Relaxed structures from a DFT study of a Si dangling bond (backed by three O) near the interface of SiO2 on Si(001) under 1.5% biaxial tension

They can include metastable forms and reference structures, such as a clean host or a free molecule. Learned potentials proposed many of the starting structures, and made any amorphous part.

A reaction's end (H7O69Si133, net moment 1 μB), relaxed in r2SCAN:
209
Lattice="11.0519 0 0 0 11.0519 0 0.5807 0.1501 29.684" pbc="T T T"
O 2.854 8.313 0.156
O 8.45 2.737 0.252
Si 4.461 4.178 0.643
Si 1.694 7.211 0.602
Si 3.981 9.443 0.624
Si 1.315 1.277 0.702
Si 9.29 9.243 0.721
Si 7.358 1.597 0.76
Si 9.569 3.813 0.839
Si 7.584 7.497 0.752
Si 2.872 5.505 1.84
Si 8.449 5.597 1.943
Si 0.095 8.328 1.943
Si 5.67 8.329 1.91
Si 2.869 0.018 1.959
Si 5.763 2.814 2.036
Si 0.055 2.642 2.145
Si 8.424 11.009 2.06
Si 4.298 6.87 3.235
Si 4.295 1.4 3.291
Si 1.514 4.14 3.28
Si 9.864 6.885 3.336
Si 1.475 9.701 3.321
Si 7.087 4.226 3.366
Si 6.952 9.709 3.364
Si 9.781 1.279 3.475
Si 2.903 2.775 4.64
Si 2.9 8.274 4.594
Si 8.409 8.287 4.637
Si 5.623 0.036 4.71
Si 8.425 2.775 4.704
Si 0.17 5.509 4.683
Si 5.647 5.549 4.679
Si 0.144 11.007 4.768
Si 1.528 1.392 6.025
Si 7.025 1.41 6.042
Si 9.831 4.133 6.032
Si 4.275 4.153 6.012
Si 1.546 6.908 6.002
Si 7.04 6.924 6.018
Si 9.778 9.634 6.047
Si 4.246 9.662 6
Si 8.428 5.521 7.348
Si 0.147 2.754 7.386
Si 5.651 2.785 7.373
Si 2.908 5.533 7.372
Si 5.648 8.306 7.359
Si 11.188 8.262 7.356
Si 2.886 11.047 7.36
Si 8.413 11.058 7.374
Si 4.268 1.391 8.689
Si 9.802 1.377 8.736
Si 1.531 4.137 8.718
Si 7.051 4.154 8.714
Si 4.288 6.919 8.729
Si 9.815 6.883 8.701
Si 1.499 9.664 8.703
Si 7.018 9.689 8.718
Si 8.416 8.27 10.014
Si 5.629 11.091 10.047
Si 2.92 2.762 10.063
Si 8.416 2.771 10.08
Si 5.684 5.533 10.066
Si 11.192 5.503 10.05
Si 2.886 8.306 10.064
Si 11.187 11.034 10.068
Si 1.545 1.367 11.397
Si 6.984 1.415 11.418
Si 4.314 4.146 11.414
Si 9.821 4.146 11.425
Si 1.524 6.874 11.391
Si 7.067 6.913 11.413
Si 9.775 9.631 11.37
Si 4.252 9.729 11.403
Si 11.228 2.743 12.717
Si 2.951 5.53 12.745
Si 11.134 8.207 12.7
Si 5.66 8.341 12.677
Si 8.343 11.005 12.662
Si 5.653 2.812 12.849
Si 8.449 5.533 12.792
Si 2.893 11.082 12.823
Si 9.749 1.326 13.905
Si 4.336 6.991 14.049
Si 1.454 9.57 13.995
Si 1.586 4.117 14.068
Si 6.992 9.668 14.09
Si 4.273 1.435 14.239
Si 7.077 4.213 14.202
Si 9.818 6.888 14.187
Si 11.041 10.912 15.22
Si 8.524 2.707 15.364
Si 11.275 5.454 15.436
Si 2.857 8.281 15.373
Si 5.831 5.836 15.485
Si 8.387 8.322 15.465
Si 5.678 11.065 15.509
Si 3.089 3.03 15.593
O 1.061 0.896 15.913
Si 10.279 3.678 16.616
Si 7.396 1.162 16.741
Si 4.264 4.707 16.7
Si 1.814 6.642 16.735
Si 4.094 9.752 16.705
Si 9.529 9.907 16.723
Si 7.018 7.233 17.049
Si 0.84 2.026 17.053
O 2.354 2.632 17.061
O 3.047 5.683 17.263
O 8.476 11.071 17.252
H 3.195 10.677 17.453
O 5.09 4.055 17.949
O 6.868 2.051 18.01
H 9.875 4.053 17.987
O 1.046 7.29 18.023
O 10.133 9.115 18.033
Si 5.496 8.653 18.176
O 11.404 1.212 18.366
Si 6.413 3.465 18.662
O 7.647 4.535 18.665
O 9.667 6.551 18.739
Si 10.741 7.783 18.75
Si 8.09 6.102 18.907
O 6.111 9.942 19.017
O 4.909 7.625 19.326
Si 11.139 1.207 19.956
O 5.96 3.156 20.167
O 11.16 8.242 20.247
O 9.542 1.147 20.296
O 0.759 2.562 20.503
O 7.822 6.369 20.503
Si 5.809 10.522 20.508
O 4.854 0.772 20.559
O 0.73 10.884 20.554
O 3.368 2.9 20.785
Si 4.692 7.777 20.932
Si 4.854 2.332 21.006
O 1.754 4.971 21.1
O 7.226 10.978 21.115
O 3.163 7.338 21.246
Si 11.113 9.551 21.203
Si 1.904 3.348 21.329
O 5.054 9.321 21.318
Si 8.77 0.236 21.408
O 9.551 9.872 21.508
O 5.649 6.8 21.789
Si 2.44 6.114 22.029
Si 7.132 6.183 21.964
O 7.082 4.623 22.434
O 5.351 2.539 22.536
O 0.829 9.225 22.582
O 8.858 1.023 22.806
O 3.585 5.307 22.843
O 1.645 2.905 22.857
O 1.394 6.719 23.101
O 7.881 7.032 23.126
Si 6.319 3.534 23.378
H 2.099 3.352 23.578
Si 0.717 8.061 23.697
O 10.231 7.744 24.004
O 7.323 2.591 24.232
H 4.264 1.003 24.25
Si 8.228 1.242 24.268
O 5.413 4.377 24.423
Si 4.022 5.186 24.383
Si 8.763 7.302 24.457
H 3.85 0.609 24.728
O 7.361 10.961 24.668
O 2.811 4.32 25.044
O 4.19 6.655 25.026
O 1.425 8.536 25.063
O 9.483 1.493 25.261
O 8.864 5.904 25.291
O 8.157 8.512 25.374
O 5.627 8.899 25.437
Si 7.051 9.681 25.637
O 0.821 2.745 25.868
Si 4.713 7.732 26.121
Si 2.234 9.457 26.134
Si 2.101 3.628 26.324
Si 10.381 2.272 26.353
O 9.585 3.655 26.712
Si 9.151 5.228 26.737
O 3.409 8.477 26.761
O 3.22 2.692 27.016
O 5.449 4.167 27.129
O 7.035 10.33 27.132
O 5.575 6.864 27.205
O 1.194 10.049 27.25
O 1.671 4.828 27.307
O 10.367 6.079 27.428
O 10.627 1.175 27.538
O 5.449 1.454 27.458
O 7.771 5.356 27.572
Si 4.672 2.854 27.707
Si 6.178 5.469 27.796
Si 6.251 0.233 28.185
Si 11.269 10.898 28.24
Si 0.619 5.582 28.269
O 10.136 9.887 28.832
O 1.434 6.79 28.978
H 7.875 7.406 29.002
O 5.203 10.341 28.991
O 7.331 0.946 29.152
O 4.488 3.172 29.288
O 11.115 4.495 29.319
H 2.434 2.34 29.374
O 5.885 5.406 29.397
O 1.024 0.302 29.561

A reaction's end (H7O69Si133, net moment 1 μB), relaxed in r2SCAN:
209
Lattice="11.0519 0 0 0 11.0519 0 0.5807 0.1501 29.684" pbc="T T T"
O 2.859 8.32 0.16
O 8.452 2.745 0.254
Si 4.46 4.182 0.644
Si 1.698 7.219 0.607
Si 3.985 9.451 0.627
Si 1.317 1.281 0.7
Si 9.298 9.248 0.716
Si 7.36 1.605 0.761
Si 9.57 3.821 0.844
Si 7.588 7.505 0.753
Si 2.873 5.509 1.843
Si 8.449 5.604 1.947
Si 0.097 8.335 1.947
Si 5.674 8.335 1.912
Si 2.87 0.024 1.961
Si 5.763 2.82 2.037
Si 0.057 2.645 2.145
Si 8.427 11.014 2.056
Si 4.3 6.876 3.236
Si 4.296 1.406 3.293
Si 1.514 4.144 3.283
Si 9.866 6.891 3.34
Si 1.476 9.708 3.324
Si 7.087 4.232 3.369
Si 6.956 9.715 3.364
Si 9.782 1.284 3.476
Si 2.904 2.78 4.643
Si 2.902 8.279 4.596
Si 8.41 8.293 4.64
Si 5.626 0.042 4.711
Si 8.425 2.779 4.706
Si 0.171 5.513 4.685
Si 5.647 5.554 4.682
Si 0.145 11.013 4.771
Si 1.528 1.397 6.028
Si 7.026 1.415 6.045
Si 9.832 4.138 6.035
Si 4.276 4.158 6.016
Si 1.548 6.912 6.005
Si 7.041 6.93 6.021
Si 4.248 9.667 6.002
Si 9.779 9.639 6.051
Si 0.147 2.759 7.389
Si 5.652 2.789 7.376
Si 2.909 5.538 7.376
Si 8.429 5.526 7.351
Si 5.649 8.311 7.362
Si 11.189 8.266 7.359
Si 2.887 11.052 7.363
Si 8.413 11.063 7.378
Si 4.268 1.395 8.693
Si 9.802 1.381 8.739
Si 1.531 4.142 8.721
Si 7.052 4.158 8.718
Si 4.288 6.924 8.732
Si 9.816 6.887 8.704
Si 1.5 9.668 8.706
Si 7.019 9.694 8.722
Si 8.416 8.274 10.018
Si 2.92 2.766 10.066
Si 8.416 2.775 10.084
Si 5.684 5.537 10.069
Si 11.192 5.507 10.054
Si 2.886 8.31 10.068
Si 11.187 11.038 10.072
Si 5.629 11.095 10.052
Si 1.545 1.371 11.401
Si 6.984 1.419 11.422
Si 4.314 4.15 11.418
Si 9.821 4.15 11.429
Si 1.524 6.878 11.395
Si 7.067 6.917 11.417
Si 9.775 9.635 11.374
Si 4.252 9.733 11.407
Si 11.227 2.747 12.722
Si 11.134 8.211 12.705
Si 5.659 8.344 12.681
Si 8.343 11.009 12.667
Si 2.95 5.534 12.75
Si 8.448 5.536 12.797
Si 2.893 11.086 12.828
Si 5.653 2.815 12.853
Si 9.748 1.33 13.911
Si 1.454 9.574 14.001
Si 1.585 4.12 14.073
Si 4.335 6.995 14.054
Si 6.992 9.671 14.094
Si 4.272 1.439 14.243
Si 7.076 4.217 14.207
Si 9.817 6.891 14.191
Si 11.04 10.915 15.226
Si 8.523 2.71 15.37
Si 11.274 5.457 15.442
Si 2.856 8.284 15.38
Si 5.829 5.838 15.49
Si 8.386 8.324 15.469
Si 5.678 11.068 15.513
Si 3.088 3.033 15.599
O 1.058 0.898 15.92
Si 10.278 3.681 16.622
Si 7.394 1.166 16.746
Si 4.262 4.709 16.707
Si 1.812 6.645 16.741
Si 4.095 9.755 16.71
Si 9.527 9.909 16.728
Si 0.838 2.028 17.061
O 2.352 2.635 17.067
Si 7.017 7.234 17.053
O 3.045 5.686 17.269
O 8.474 11.074 17.257
H 3.196 10.681 17.459
O 6.865 2.052 18.017
O 5.087 4.058 17.957
H 9.873 4.057 17.992
O 1.042 7.293 18.029
O 10.129 9.116 18.037
Si 5.497 8.656 18.18
O 11.403 1.215 18.373
Si 6.409 3.465 18.67
O 7.643 4.535 18.673
O 9.663 6.552 18.745
Si 10.736 7.785 18.756
Si 8.087 6.103 18.914
O 6.114 9.942 19.023
O 4.908 7.626 19.328
Si 11.135 1.205 19.963
O 5.955 3.156 20.176
O 9.537 1.142 20.301
O 11.151 8.243 20.253
O 0.75 2.56 20.516
O 7.819 6.369 20.509
Si 5.808 10.521 20.513
O 4.854 0.772 20.562
O 0.728 10.882 20.561
O 3.36 2.894 20.781
Si 4.688 7.778 20.933
Si 4.847 2.331 21.012
O 1.752 4.969 21.102
O 7.225 10.973 21.127
O 3.159 7.338 21.243
Si 11.112 9.549 21.213
Si 1.901 3.346 21.333
O 5.047 9.322 21.321
Si 8.768 0.236 21.42
O 9.553 9.876 21.53
O 5.646 6.805 21.794
Si 2.439 6.113 22.028
Si 7.126 6.183 21.969
O 7.066 4.623 22.437
O 5.33 2.539 22.545
O 0.836 9.217 22.585
O 8.852 1.035 22.812
O 3.587 5.31 22.842
O 1.652 2.907 22.864
O 1.396 6.713 23.104
O 7.877 7.027 23.133
Si 6.301 3.536 23.381
H 2.09 3.376 23.582
Si 0.72 8.054 23.704
O 10.235 7.726 24.003
O 7.305 2.596 24.236
Si 8.219 1.255 24.272
O 5.403 4.383 24.431
Si 4.016 5.198 24.385
Si 8.764 7.299 24.461
O 7.363 10.969 24.677
H 10.467 10.345 24.835
O 2.799 4.341 25.046
O 4.189 6.667 25.025
O 1.435 8.523 25.066
O 9.468 1.534 25.267
O 8.862 5.904 25.301
O 8.164 8.515 25.375
O 5.635 8.905 25.437
H 2.861 10.591 25.426
Si 7.059 9.685 25.642
O 0.819 2.759 25.876
Si 4.712 7.744 26.123
Si 2.238 9.46 26.121
Si 2.1 3.642 26.328
Si 10.38 2.286 26.365
O 9.589 3.667 26.741
Si 9.152 5.239 26.751
O 3.416 8.501 26.751
O 3.227 2.702 27.006
O 5.458 4.173 27.132
O 7.04 10.332 27.138
O 5.57 6.872 27.208
O 1.217 10.063 27.239
O 1.675 4.835 27.32
O 10.37 6.093 27.436
O 10.629 1.171 27.532
O 5.45 1.457 27.453
O 7.772 5.373 27.585
Si 4.678 2.861 27.704
Si 6.177 5.48 27.8
Si 6.253 0.239 28.185
Si 11.284 10.896 28.229
Si 0.621 5.594 28.276
O 10.154 9.882 28.826
O 1.437 6.802 28.983
H 7.876 7.413 29.004
O 5.205 10.351 28.994
O 7.332 0.958 29.151
O 4.491 3.176 29.286
O 11.117 4.508 29.327
H 2.437 2.349 29.376
O 5.88 5.415 29.4
O 1.034 0.306 29.553

A reaction's end (H7O69Si133, net moment 1 μB), relaxed in r2SCAN:
209
Lattice="11.0519 0 0 0 11.0519 0 0.5807 0.1501 29.684" pbc="T T T"
O 2.886 8.29 0.141
Si 1.135 1.666 0.335
O 8.443 2.756 0.254
Si 4.429 4.172 0.62
Si 1.71 7.208 0.587
Si 4.041 9.379 0.627
Si 9.329 9.245 0.721
H 2.528 1.344 0.779
Si 7.364 1.599 0.753
Si 7.628 7.491 0.755
Si 9.524 3.862 0.859
Si 2.878 5.508 1.838
Si 0.112 8.31 1.946
Si 5.714 8.295 1.906
Si 5.744 2.798 2.009
Si 8.428 5.605 1.979
Si 8.434 11.006 2.047
Si 11.087 2.689 2.119
Si 3.073 10.834 2.158
Si 4.306 6.868 3.237
Si 4.341 1.38 3.33
Si 1.525 4.138 3.272
Si 9.878 6.876 3.349
Si 9.802 1.272 3.445
Si 7.062 4.21 3.366
Si 1.464 9.655 3.363
Si 6.97 9.7 3.361
Si 2.908 2.759 4.633
Si 2.908 8.249 4.62
Si 8.423 8.281 4.641
Si 8.436 2.761 4.687
Si 0.185 5.496 4.691
Si 5.639 5.537 4.686
Si 5.662 11.075 4.739
Si 0.145 11.006 4.769
Si 1.537 1.38 6.025
Si 4.278 4.132 6.017
Si 9.838 4.119 6.026
Si 1.563 6.877 6.027
Si 7.047 6.911 6.015
Si 4.259 9.649 6.005
Si 7.063 1.394 6.058
Si 9.79 9.625 6.053
Si 8.436 5.508 7.344
Si 0.153 2.74 7.385
Si 5.667 2.769 7.371
Si 2.918 5.502 7.392
Si 0.149 8.248 7.359
Si 5.658 8.29 7.363
Si 2.897 11.034 7.361
Si 8.436 11.043 7.393
Si 4.279 1.378 8.689
Si 9.819 1.364 8.747
Si 1.536 4.115 8.729
Si 7.061 4.141 8.715
Si 4.298 6.902 8.733
Si 9.822 6.87 8.7
Si 1.51 9.651 8.705
Si 7.027 9.674 8.723
Si 8.423 8.255 10.018
Si 5.637 11.077 10.049
Si 2.929 2.742 10.069
Si 8.425 2.759 10.082
Si 5.695 5.519 10.07
Si 11.197 5.489 10.052
Si 2.895 8.291 10.065
Si 11.202 11.019 10.077
Si 1.556 1.35 11.406
Si 6.991 1.403 11.418
Si 4.321 4.132 11.415
Si 9.827 4.134 11.428
Si 1.531 6.861 11.391
Si 7.075 6.898 11.418
Si 9.783 9.617 11.372
Si 4.26 9.715 11.405
Si 11.234 2.73 12.72
Si 2.957 5.517 12.746
Si 11.141 8.193 12.701
Si 5.665 8.327 12.679
Si 8.35 10.992 12.662
Si 5.66 2.799 12.85
Si 8.455 5.519 12.797
Si 2.903 11.066 12.83
Si 9.753 1.315 13.907
Si 1.459 9.556 13.998
Si 1.591 4.105 14.069
Si 4.339 6.979 14.05
Si 6.998 9.656 14.09
Si 4.28 1.424 14.24
Si 7.081 4.2 14.205
Si 9.824 6.876 14.188
Si 11.046 10.9 15.219
Si 8.527 2.695 15.367
Si 11.281 5.444 15.438
Si 2.859 8.267 15.377
Si 5.834 5.824 15.486
Si 8.393 8.31 15.464
Si 5.685 11.054 15.509
Si 3.094 3.019 15.594
O 1.066 0.886 15.909
Si 10.283 3.668 16.615
Si 7.4 1.15 16.745
Si 4.267 4.695 16.701
Si 1.816 6.629 16.742
Si 4.097 9.742 16.699
Si 9.533 9.896 16.722
Si 0.843 2.016 17.049
Si 7.022 7.221 17.046
O 2.358 2.62 17.061
O 3.05 5.67 17.268
O 8.48 11.059 17.254
H 3.2 10.667 17.451
O 5.093 4.04 17.949
O 6.871 2.036 18.016
H 9.882 4.043 17.987
O 1.045 7.273 18.031
O 10.136 9.101 18.03
Si 5.5 8.645 18.167
O 11.4 1.201 18.358
Si 6.416 3.452 18.664
O 7.65 4.521 18.662
O 9.663 6.541 18.748
Si 10.739 7.771 18.753
Si 8.087 6.09 18.909
O 6.113 9.937 19.005
O 4.91 7.62 19.317
Si 11.132 1.204 19.947
O 5.96 3.151 20.171
O 11.151 8.237 20.25
O 9.534 1.149 20.286
O 4.842 0.772 20.534
O 0.755 2.559 20.491
O 7.807 6.349 20.503
Si 5.8 10.523 20.491
O 0.721 10.882 20.549
O 3.361 2.902 20.771
Si 4.682 7.781 20.919
Si 4.845 2.327 20.997
O 1.747 4.974 21.078
O 7.215 10.982 21.102
O 3.15 7.346 21.225
Si 11.101 9.551 21.199
Si 1.898 3.351 21.313
O 5.04 9.327 21.302
Si 8.758 0.24 21.398
O 9.539 9.877 21.502
O 5.636 6.812 21.786
Si 2.428 6.12 22.006
Si 7.113 6.182 21.964
O 5.33 2.519 22.532
O 7.041 4.629 22.451
O 0.815 9.23 22.579
O 8.836 1.033 22.794
O 1.64 2.917 22.844
O 3.576 5.318 22.822
O 1.381 6.72 23.077
O 7.872 7.039 23.115
Si 6.281 3.524 23.38
H 2.051 3.405 23.565
Si 0.711 8.059 23.688
O 10.227 7.738 24.003
O 7.297 2.592 24.233
Si 8.211 1.25 24.258
O 5.356 4.346 24.427
Si 3.993 5.2 24.367
Si 8.755 7.303 24.447
O 7.355 10.965 24.666
O 2.743 4.393 25.029
O 4.202 6.665 25.005
O 1.435 8.531 25.042
O 9.472 1.511 25.24
O 8.84 5.899 25.271
O 8.159 8.517 25.368
O 5.631 8.9 25.434
H 2.894 10.575 25.404
Si 7.052 9.684 25.635
O 0.812 2.753 25.852
Si 4.715 7.732 26.115
Si 2.251 9.454 26.097
Si 10.373 2.28 26.335
Si 2.087 3.644 26.306
O 9.584 3.664 26.709
Si 9.156 5.241 26.719
O 3.412 8.483 26.739
O 3.255 2.703 26.909
O 5.499 4.153 27.123
O 7.029 10.333 27.13
O 5.57 6.855 27.201
O 1.222 10.071 27.199
O 1.662 4.796 27.348
O 10.393 6.104 27.36
O 10.614 1.166 27.506
O 5.436 1.454 27.486
O 7.792 5.385 27.579
Si 4.666 2.867 27.678
Si 6.195 5.469 27.794
Si 6.255 0.234 28.193
Si 11.312 10.911 28.2
Si 0.609 5.615 28.258
O 10.216 9.896 28.844
H 1.716 2.754 28.887
O 1.45 6.816 28.95
H 7.91 7.388 29.009
O 5.22 10.345 29.017
O 7.355 0.948 29.137
O 4.377 3.227 29.238
O 11.029 4.614 29.344
O 5.89 5.389 29.392
O 1.122 0.388 29.47

A reaction's end (H7O69Si133, net moment 1 μB), relaxed in r2SCAN:
209
Lattice="11.0519 0 0 0 11.0519 0 0.5807 0.1501 29.684" pbc="T T T"
O 2.848 8.297 0.177
O 8.448 2.726 0.261
Si 3.979 9.432 0.635
Si 1.322 1.272 0.711
Si 4.466 4.176 0.653
Si 1.703 7.191 0.657
Si 9.307 9.235 0.716
Si 7.354 1.589 0.768
Si 9.575 3.794 0.842
Si 7.593 7.492 0.752
Si 2.887 5.491 1.873
Si 8.46 5.59 1.94
Si 5.677 8.32 1.915
Si 2.872 0.011 1.97
Si 5.767 2.811 2.046
Si 0.098 8.326 1.966
Si 8.43 11 2.057
Si 0.059 2.631 2.156
Si 4.298 1.396 3.299
Si 1.515 4.13 3.297
Si 4.311 6.867 3.252
Si 9.864 6.879 3.347
Si 1.479 9.7 3.337
Si 7.095 4.223 3.37
Si 6.958 9.702 3.366
Si 9.782 1.27 3.482
Si 2.907 8.27 4.605
Si 8.41 8.281 4.646
Si 5.629 0.032 4.714
Si 2.906 2.767 4.653
Si 8.429 2.77 4.71
Si 0.172 5.504 4.693
Si 5.658 5.544 4.69
Si 0.146 11.004 4.78
Si 1.529 1.388 6.037
Si 7.028 1.406 6.048
Si 4.28 4.148 6.02
Si 9.833 4.128 6.041
Si 1.55 6.904 6.01
Si 7.044 6.921 6.03
Si 4.251 9.66 6.008
Si 9.78 9.629 6.055
Si 0.149 2.752 7.395
Si 5.654 2.781 7.38
Si 2.912 5.53 7.379
Si 8.432 5.517 7.356
Si 5.651 8.303 7.368
Si 11.191 8.258 7.363
Si 2.889 11.044 7.368
Si 8.415 11.055 7.381
Si 4.269 1.389 8.696
Si 9.803 1.375 8.742
Si 1.533 4.136 8.725
Si 7.053 4.151 8.721
Si 4.289 6.917 8.736
Si 9.818 6.88 8.708
Si 1.5 9.661 8.709
Si 7.02 9.688 8.725
Si 8.418 8.269 10.02
Si 2.921 2.76 10.069
Si 8.417 2.77 10.086
Si 5.685 5.532 10.071
Si 11.194 5.502 10.057
Si 2.886 8.304 10.069
Si 11.188 11.032 10.073
Si 5.63 11.09 10.054
Si 1.545 1.366 11.401
Si 6.984 1.416 11.424
Si 4.314 4.146 11.419
Si 9.821 4.146 11.429
Si 1.525 6.875 11.397
Si 7.067 6.912 11.417
Si 9.775 9.631 11.375
Si 4.252 9.728 11.407
Si 11.227 2.743 12.72
Si 2.952 5.531 12.75
Si 11.135 8.209 12.704
Si 5.659 8.341 12.68
Si 8.342 11.005 12.667
Si 8.448 5.533 12.796
Si 2.894 11.083 12.828
Si 5.652 2.812 12.855
Si 9.746 1.329 13.908
Si 1.455 9.572 14
Si 1.585 4.118 14.069
Si 4.336 6.992 14.053
Si 6.988 9.67 14.093
Si 4.271 1.435 14.244
Si 7.075 4.216 14.206
Si 9.816 6.892 14.187
Si 11.04 10.916 15.221
Si 8.519 2.709 15.366
Si 11.275 5.459 15.432
Si 2.858 8.283 15.378
Si 5.83 5.84 15.492
Si 8.383 8.324 15.463
Si 5.675 11.064 15.517
Si 3.088 3.033 15.596
O 1.058 0.9 15.916
Si 10.274 3.688 16.61
Si 7.393 1.165 16.745
Si 4.263 4.707 16.704
Si 1.814 6.642 16.733
Si 4.092 9.751 16.716
Si 9.524 9.911 16.716
Si 0.832 2.038 17.047
O 2.348 2.639 17.063
Si 7.016 7.24 17.054
O 3.046 5.684 17.266
O 8.473 11.073 17.253
H 3.189 10.678 17.458
O 6.866 2.052 18.017
O 5.086 4.054 17.954
H 9.875 4.061 17.983
O 1.042 7.289 18.019
O 10.128 9.113 18.021
Si 5.502 8.663 18.191
O 11.375 1.238 18.359
Si 6.412 3.466 18.667
O 7.644 4.537 18.664
O 9.663 6.549 18.735
Si 10.735 7.782 18.739
Si 8.086 6.104 18.909
O 6.105 9.964 19.023
O 4.94 7.632 19.352
Si 11.124 1.237 19.951
O 5.962 3.164 20.176
O 11.149 8.25 20.232
O 9.53 1.192 20.309
O 0.76 2.587 20.492
O 7.82 6.368 20.504
Si 5.798 10.55 20.511
O 0.708 10.904 20.53
O 4.831 0.792 20.561
O 3.366 2.931 20.784
Si 4.846 2.351 21.013
Si 4.714 7.795 20.955
O 1.751 4.997 21.103
O 7.209 11.03 21.115
Si 11.087 9.569 21.171
Si 1.9 3.372 21.325
O 3.183 7.353 21.256
O 5.059 9.346 21.329
Si 8.757 0.263 21.407
O 9.522 9.888 21.463
O 5.678 6.838 21.831
Si 2.442 6.137 22.033
Si 7.155 6.196 21.978
O 7.082 4.638 22.45
O 5.337 2.558 22.545
O 0.795 9.253 22.549
O 8.859 1.013 22.824
O 1.635 2.921 22.849
O 3.579 5.323 22.852
O 1.389 6.754 23.092
O 7.954 7.032 23.119
Si 6.312 3.546 23.385
H 2.091 3.361 23.576
Si 0.738 8.112 23.685
O 10.274 7.791 24.097
O 7.315 2.596 24.233
H 3.031 0.587 24.334
Si 8.216 1.244 24.279
O 5.411 4.397 24.432
Si 4.012 5.193 24.392
Si 8.791 7.318 24.478
O 7.339 10.968 24.68
H 3.534 0.573 24.881
O 2.806 4.313 25.043
O 4.154 6.659 25.047
O 1.55 8.685 24.955
O 9.466 1.496 25.279
O 8.885 5.921 25.313
O 8.139 8.518 25.376
O 5.606 8.907 25.454
Si 7.033 9.685 25.646
O 0.808 2.753 25.877
Si 4.689 7.742 26.134
Si 2.09 3.633 26.328
Si 10.372 2.275 26.365
Si 1.787 8.706 26.568
O 9.578 3.659 26.725
Si 9.146 5.232 26.758
O 3.404 8.49 26.793
O 3.205 2.703 27.035
O 5.436 4.166 27.137
O 7.025 10.331 27.142
O 5.566 6.865 27.205
O 1.231 10.126 27.197
O 1.663 4.851 27.295
O 5.431 1.45 27.465
O 10.348 6.076 27.483
O 10.619 1.181 27.553
O 7.756 5.356 27.575
Si 4.661 2.854 27.719
Si 6.164 5.472 27.799
Si 6.236 0.23 28.194
Si 11.286 10.905 28.232
Si 0.616 5.567 28.291
O 10.174 9.866 28.825
H 7.878 7.402 29.003
O 5.196 10.333 29.003
O 1.434 6.743 29.051
O 7.316 0.946 29.161
O 4.49 3.169 29.302
O 11.128 4.443 29.312
H 2.444 2.344 29.394
O 5.875 5.41 29.402
O 1.038 0.302 29.558
